Relaxed crystal structures

BaCaCrF7 (P2/c), relaxed in HSE06:
{"group": "P2/c", "cell": {"a": 5.449, "b": 5.484, "c": 19.686, "beta": 103.89}, "sites": [["Ba", "4g", 0.1865, 0.2476, 0.4316], ["Ca", "2e", 0, 0.6754, 0.25], ["Ca", "2f", 0.5, 0.209, 0.25], ["Cr", "4g", 0.3177, 0.2225, 0.6194], ["F", "4g", -0.0017, 0.2861, 0.9437], ["F", "4g", 0.1505, 0.0235, 0.6762], ["F", "4g", 0.2333, 0.3703, 0.3089], ["F", "4g", 0.2526, 0.4914, 0.6752], ["F", "4g", 0.3472, 0.0516, 0.0633], ["F", "4g", 0.3753, 0.1304, 0.8154], ["F", "4g", 0.4702, 0.4078, 0.5616]]}

CaAgF4 (I4/mcm), relaxed in HSE06:
{"group": "I4/mcm", "cell": {"a": 5.535, "c": 10.913}, "sites": [["Ca", "4a", 0, 0, 0.25], ["Ag", "4d", 0, 0.5, 0], ["F", "16l", 0.1918, 0.6918, 0.1333]]}

LiCaFeF6 (P-31c), relaxed in HSE06:
{"group": "P-31c", "cell": {"a": 5.138, "c": 9.867}, "sites": [["Ca", "2b", 0, 0, 0], ["Li", "2c", "1/3", "2/3", 0.25], ["Fe", "2d", "2/3", "1/3", 0.25], ["F", "12i", 0.3625, 0.0138, 0.1402]]}

Cs4Ag2Ca2F11 (P4mm), relaxed in HSE06:
{"group": "P4mm", "cell": {"a": 6.383, "c": 9.434}, "sites": [["Ag", "1a", 0, 0, 0.018], ["Ag", "1b", 0.5, 0.5, 0.0155], ["Ca", "1a", 0, 0, 0.5339], ["Ca", "1b", 0.5, 0.5, 0.5069], ["Cs", "2c", 0.5, 0, 0.2563], ["Cs", "2c", 0.5, 0, 0.787], ["F", "4d", 0.2304, 0.2304, 0.0273], ["F", "4d", 0.244, 0.244, 0.4954], ["F", "1a", 0, 0, 0.7587], ["F", "1b", 0.5, 0.5, 0.2713], ["F", "1b", 0.5, 0.5, 0.7464]]}

Ca2PdRhF8 (C2/m), relaxed in HSE06:
{"group": "C2/m", "cell": {"a": 11.222, "b": 5.544, "c": 5.709, "beta": 91.12}, "sites": [["Rh", "2a", 0, 0, 0], ["Pd", "2c", 0, 0, 0.5], ["Ca", "4i", 0.2729, 0, 0.2404], ["F", "8j", 0.1345, 0.2359, 0.0064], ["F", "8j", 0.1304, 0.2324, 0.497]]}

CaPdF4 (I4/mcm), relaxed in HSE06:
{"group": "I4/mcm", "cell": {"a": 5.57, "c": 10.562}, "sites": [["Ca", "4a", 0, 0, 0.25], ["Pd", "4d", 0, 0.5, 0], ["F", "16l", 0.175, 0.675, 0.135]]}

Ca4Pd3RhF16 (P-1), relaxed in HSE06:
{"group": "P-1", "cell": {"a": 5.492, "b": 5.658, "c": 11.283, "alpha": 75.84, "beta": 90.29, "gamma": 89.64}, "sites": [["Rh", "1a", 0, 0, 0], ["Pd", "1c", 0, 0.5, 0], ["Pd", "1g", 0, 0.5, 0.5], ["Pd", "1f", 0.5, 0, 0.5], ["Ca", "2i", 0.0016, 0.1091, 0.2685], ["Ca", "2i", 0.501, 0.6306, 0.2439], ["F", "2i", 0.2527, 0.9517, 0.1338], ["F", "2i", 0.78, 0.9065, 0.144], ["F", "2i", 0.2213, 0.4443, 0.1391], ["F", "2i", 0.7517, 0.4124, 0.1263], ["F", "2i", 0.1801, 0.7334, 0.371], ["F", "2i", 0.8256, 0.3942, 0.3672], ["F", "2i", 0.673, 0.8868, 0.3708], ["F", "2i", 0.3326, 0.2413, 0.3673]]}

Ca4Pd3RhF16 (P-1), relaxed in PBE0:
{"group": "P-1", "cell": {"a": 5.488, "b": 5.655, "c": 11.281, "alpha": 75.84, "beta": 90.28, "gamma": 89.62}, "sites": [["Rh", "1a", 0, 0, 0], ["Pd", "1c", 0, 0.5, 0], ["Pd", "1g", 0, 0.5, 0.5], ["Pd", "1f", 0.5, 0, 0.5], ["Ca", "2i", 0.0016, 0.1091, 0.2686], ["Ca", "2i", 0.501, 0.6305, 0.244], ["F", "2i", 0.2529, 0.9519, 0.1338], ["F", "2i", 0.7801, 0.9061, 0.1442], ["F", "2i", 0.2212, 0.4446, 0.1392], ["F", "2i", 0.7515, 0.412, 0.1264], ["F", "2i", 0.1803, 0.7336, 0.371], ["F", "2i", 0.8254, 0.394, 0.3672], ["F", "2i", 0.6732, 0.8865, 0.3708], ["F", "2i", 0.3323, 0.2416, 0.3673]]}

Ca6Pd5RhF24 (P-1), relaxed in HSE06:
{"group": "P-1", "cell": {"a": 5.517, "b": 5.637, "c": 16.451, "alpha": 90.31, "beta": 99.92, "gamma": 89.81}, "sites": [["Rh", "1a", 0, 0, 0], ["Pd", "1c", 0, 0.5, 0], ["Pd", "2i", 0.1674, 0.7465, 0.3367], ["Pd", "2i", 0.6679, 0.2489, 0.3377], ["Ca", "2i", 0.091, 0.2418, 0.1814], ["Ca", "2i", 0.5818, 0.7513, 0.1641], ["Ca", "2i", 0.2502, 0.2499, 0.5003], ["F", "2i", 0.2977, 0.018, 0.0897], ["F", "2i", 0.8297, 0.9766, 0.0974], ["F", "2i", 0.2655, 0.513, 0.0943], ["F", "2i", 0.7925, 0.4741, 0.0846], ["F", "2i", 0.3021, 0.9168, 0.2494], ["F", "2i", 0.9471, 0.5746, 0.2474], ["F", "2i", 0.7954, 0.071, 0.2502], ["F", "2i", 0.4545, 0.4236, 0.2485], ["F", "2i", 0.3857, 0.9228, 0.425], ["F", "2i", 0.0356, 0.5737, 0.4244], ["F", "2i", 0.886, 0.074, 0.4258], ["F", "2i", 0.5365, 0.425, 0.4253]]}

Ca2PtRhF8 (C2/m), relaxed in HSE06:
{"group": "C2/m", "cell": {"a": 11.27, "b": 5.568, "c": 5.657, "beta": 91.18}, "sites": [["Rh", "2a", 0, 0, 0], ["Pt", "2c", 0, 0, 0.5], ["Ca", "4i", 0.2729, 0, 0.2343], ["F", "8j", 0.1346, 0.2356, 0.0083], ["F", "8j", 0.1317, 0.231, 0.5001]]}

Ca2PtIrF8 (C2/m), relaxed in HSE06:
{"group": "C2/m", "cell": {"a": 11.317, "b": 5.591, "c": 5.566, "beta": 91.22}, "sites": [["Ir", "2a", 0, 0, 0], ["Pt", "2c", 0, 0, 0.5], ["Ca", "4i", 0.2717, 0, 0.238], ["F", "8j", 0.136, 0.2337, 0.0046], ["F", "8j", 0.1315, 0.2297, 0.4981]]}

Ca6Pt5RhF24 (P-1), relaxed in HSE06:
{"group": "P-1", "cell": {"a": 5.604, "b": 5.568, "c": 16.547, "alpha": 90.28, "beta": 100.06, "gamma": 90.04}, "sites": [["Rh", "1a", 0, 0, 0], ["Pt", "1c", 0, 0.5, 0], ["Pt", "2i", 0.1671, 0.7455, 0.3363], ["Pt", "2i", 0.6673, 0.2495, 0.3369], ["Ca", "2i", 0.0917, 0.2384, 0.181], ["Ca", "2i", 0.5814, 0.7559, 0.1622], ["Ca", "2i", 0.2499, 0.2498, 0.4999], ["F", "2i", 0.2947, 0.0159, 0.0894], ["F", "2i", 0.8296, 0.9812, 0.0965], ["F", "2i", 0.263, 0.5121, 0.0946], ["F", "2i", 0.7934, 0.4802, 0.0842], ["F", "2i", 0.2963, 0.9078, 0.2464], ["F", "2i", 0.9508, 0.5809, 0.2443], ["F", "2i", 0.7862, 0.0773, 0.2465], ["F", "2i", 0.4605, 0.4185, 0.2448], ["F", "2i", 0.3822, 0.9157, 0.4272], ["F", "2i", 0.0415, 0.5805, 0.4268], ["F", "2i", 0.8803, 0.0796, 0.4276], ["F", "2i", 0.5441, 0.4197, 0.4274]]}

CaRhF6 (R-3), relaxed in HSE06:
{"group": "R-3", "cell": {"a": 5.606, "c": 14.404}, "sites": [["Rh", "3a", 0, 0, 0], ["Ca", "3b", 0, 0, 0.5], ["F", "18f", 0.2438, 0.2995, 0.0767]]}

Ca6Pd5RhF24 (Fmmm), relaxed in HSE06:
{"group": "Fmmm", "cell": {"a": 7.903, "b": 7.83, "c": 31.75}, "sites": [["Rh", "4a", 0, 0, 0], ["Pd", "4b", 0, 0, 0.5], ["Pd", "8i", 0, 0, 0.1666], ["Pd", "8i", 0, 0, 0.3331], ["Ca", "16j", 0.25, 0.25, 0.0835], ["Ca", "8f", 0.25, 0.25, 0.25], ["F", "16n", 0.178, 0, 0.0457], ["F", "16m", 0, 0.1808, 0.4563], ["F", "16m", 0, 0.1756, 0.1216], ["F", "16m", 0, 0.1753, 0.2117], ["F", "16n", 0.175, 0, 0.2883], ["F", "16n", 0.1741, 0, 0.3781]]}

Ca6Pd5RhF24 (Fmmm), relaxed in HSE06:
{"group": "Fmmm", "cell": {"a": 7.904, "b": 23.486, "c": 10.587}, "sites": [["Rh", "4a", 0, 0, 0], ["Pd", "4b", 0, 0, 0.5], ["Pd", "8h", 0, 0.166, 0], ["Pd", "8h", 0, 0.3335, 0], ["Ca", "16k", 0.25, 0.0824, 0.25], ["Ca", "8f", 0.25, 0.25, 0.25], ["F", "16n", 0.1776, 0, 0.1365], ["F", "32p", 0.1748, 0.3335, 0.1348], ["F", "16m", 0, 0.4414, 0.135], ["F", "16m", 0, 0.106, 0.1314], ["F", "16m", 0, 0.2245, 0.1351]]}
